Relaxed surfaces of MgSnI4 (C2/m)

Miller indices refer to the conventional cell with roughly a = 15.4 Å, b = 4.3 Å, c = 7.5 Å, beta = 118.9°. A slab's termination, or an adsorbate's site, needn't be the most stable one. Unless it was free, the lattice is the bulk crystal's, which may come from another functional.

A (100) slab (8 I, 2 Mg and 2 Sn atoms), relaxed in r2SCAN+rVV10:
12
Lattice="4.2309 0 0 0 7.5497 0 0 0 24.5617" pbc="T T F"
I 0 2.61 6.953
I 2.115 6.721 7.072
Mg 0 0.31 8.782
Sn 2.115 4.076 8.766
I 2.115 1.449 10.5
I 0 5.536 10.576
I 2.115 6.54 13.986
I 0 3.078 14.061
Sn 0 0.45 15.796
Mg 2.115 4.216 15.78
I 0 5.355 17.49
I 2.115 1.916 17.609

A (40-1) slab (16 I, 4 Mg and 4 Sn atoms), relaxed in r2SCAN+rVV10 with the first 10 atoms held:
24
Lattice="4.2309 0 0 2.1154 13.3009 0 0 0 29.3374" pbc="T T F"
Sn 4.231 3.531 11.748
I 2.115 5.694 12.517
I 2.115 11.741 12.771
Mg 2.115 0.274 13.656
I 4.231 2.109 14.542
I 4.231 8.156 14.796
Sn 2.115 10.319 15.565
I 4.231 12.482 16.335
I 2.115 5.227 16.589
Mg 4.231 7.062 17.474
I 2.115 7.634 6.99
Sn 4.231 9.985 7.722
I 2.115 11.926 8.687
I 4.231 4.781 8.891
Mg 2.116 6.649 9.664
I 4.231 8.633 10.417
I 2.115 1.362 10.926
I 2.115 8.912 18.382
I 4.231 1.722 18.544
Sn 2.115 3.866 19.482
I 4.231 6.042 20.257
I 4.231 11.934 20.839
Mg 4.231 0.489 21.083
I 2.115 2.271 22.256

A (310) slab (20 I, 5 Mg and 5 Sn atoms), relaxed in r2SCAN+rVV10 with the first 14 atoms held:
30
Lattice="7.5497 0 0 -3.6246 9.2476 0 0 0 30.535" pbc="T T F"
I -0.835 4.199 11.821
I -1.998 8.16 12.65
Sn 4.075 5.43 12.982
I 2.599 2.699 13.315
I 1.436 6.66 14.143
Mg 0.301 3.978 14.521
I 6.715 1.296 14.899
I -1.998 5.256 15.727
Sn 4.075 2.526 16.06
I -1.026 9.043 16.392
I 1.436 3.756 17.22
Mg 0.301 1.074 17.598
I 3.09 7.64 17.976
I 5.552 2.353 18.804
I 2.469 9.223 7.105
Mg 3.951 0.214 8.719
I -0.904 6.96 8.743
I 1.9 1.944 8.867
Sn 4.111 8.648 9.713
I 2.688 5.799 10.141
I 5.109 0.332 11.249
Mg 0.316 6.847 11.473
Sn 0.452 8.884 19.15
I -0.898 6.059 19.73
I 1.386 0.861 20.3
Mg 4.202 7.386 20.857
I 2.983 4.864 21.016
I 1.745 8.645 22.073
Sn 0.415 6.006 22.391
I -2.128 7.454 23.397

A (111) slab (20 I, 5 Mg and 5 Sn atoms), relaxed in r2SCAN+rVV10:
30
Lattice="8.6544 0 0 -2.1278 7.6373 0 0 0 27.9928" pbc="T T F"
I 4.764 0.048 6.825
I 0.083 0.178 7.165
Sn 0.254 5.844 7.155
I 6.449 3.715 7.419
Mg 4.572 5.873 7.707
I 2.556 3.626 7.792
I 0.41 6.105 10.156
Sn 6.753 3.941 10.546
I 4.479 6.12 10.517
Mg 2.429 3.973 10.631
I 4.464 1.876 10.895
I 0.409 1.882 11.093
I 2.336 4.492 13.543
I 6.964 4.487 13.666
Mg 0.322 2.393 13.996
Sn 4.649 2.393 13.996
I 2.334 0.299 14.327
I 6.962 0.294 14.45
I 0.234 2.904 16.9
I 4.834 2.91 17.097
Sn 2.544 0.845 17.447
Mg 6.869 0.813 17.362
I 2.69 6.303 17.476
I 6.76 6.318 17.837
I 6.742 1.16 20.201
Mg 2.598 6.55 20.286
I 2.849 1.07 20.574
I 0.56 4.608 20.828
Sn -1.739 6.579 20.838
I 4.533 4.738 21.168

A (100) slab (12 I, 3 Mg and 3 Sn atoms), relaxed in r2SCAN+rVV10 with the first 6 atoms held:
18
Lattice="4.2309 0 0 0 7.5497 0 0 0 31.288" pbc="T T F"
I 2.115 6.524 13.886
I 0 3.09 13.952
Sn 0 0.451 15.644
Mg 2.115 4.226 15.644
I 0 5.361 17.335
I 2.115 1.927 17.402
I 0 2.616 6.852
I 2.115 6.728 6.969
Mg 0 0.315 8.679
Sn 2.115 4.083 8.665
I 2.115 1.452 10.398
I 0 5.541 10.473
I 0 2.91 20.815
I 2.115 7 20.89
Mg 0 0.587 22.609
Sn 2.115 4.368 22.623
I 2.115 1.724 24.319
I 0 5.835 24.436
